Relaxed structures from a DFT study of these cases:
- cleavage on the (110) plane of Rh (Fm-3m)
- the (110) surface of Rh (Fm-3m); cut between atomic planes 1.34 Å apart

They can include metastable forms, forms that only their symmetry keeps from distorting, and reference structures, such as a clean host or a free molecule. Many lattices were held, and may come from another functional. Learned potentials proposed many of the starting structures, and made any amorphous part.

A slab (12 Rh atoms), relaxed in r2SCAN with the first 4 atoms held:
12
Lattice="2.6871 0 0 0 3.8002 0 0 0 27.3" pbc="T T F"
Rh 1.344 1.9 11.624
Rh 0 0 12.968
Rh 1.344 1.9 14.311
Rh 0 0 15.655
Rh 1.344 1.9 6.377
Rh 0 0 7.579
Rh 1.344 1.9 8.947
Rh 0 0 10.307
Rh 1.344 1.9 16.972
Rh 0 0 18.333
Rh 1.344 1.9 19.701
Rh 0 0 20.902

A slab (12 Rh atoms, net moment 2.9 μB), relaxed in r2SCAN with the first 4 atoms held:
12
Lattice="2.6871 0 0 0 3.8002 0 0 0 27.3" pbc="T T F"
Rh 1.343 1.901 11.625
Rh 2.687 0.001 12.968
Rh 1.343 1.901 14.312
Rh 2.687 0.001 15.655
Rh 1.343 1.901 6.362
Rh 2.687 0.001 7.565
Rh 1.343 1.901 8.953
Rh 2.687 0.001 10.304
Rh 1.343 1.901 16.976
Rh 2.687 0.001 18.327
Rh 1.343 1.901 19.715
Rh 2.687 0.001 20.918
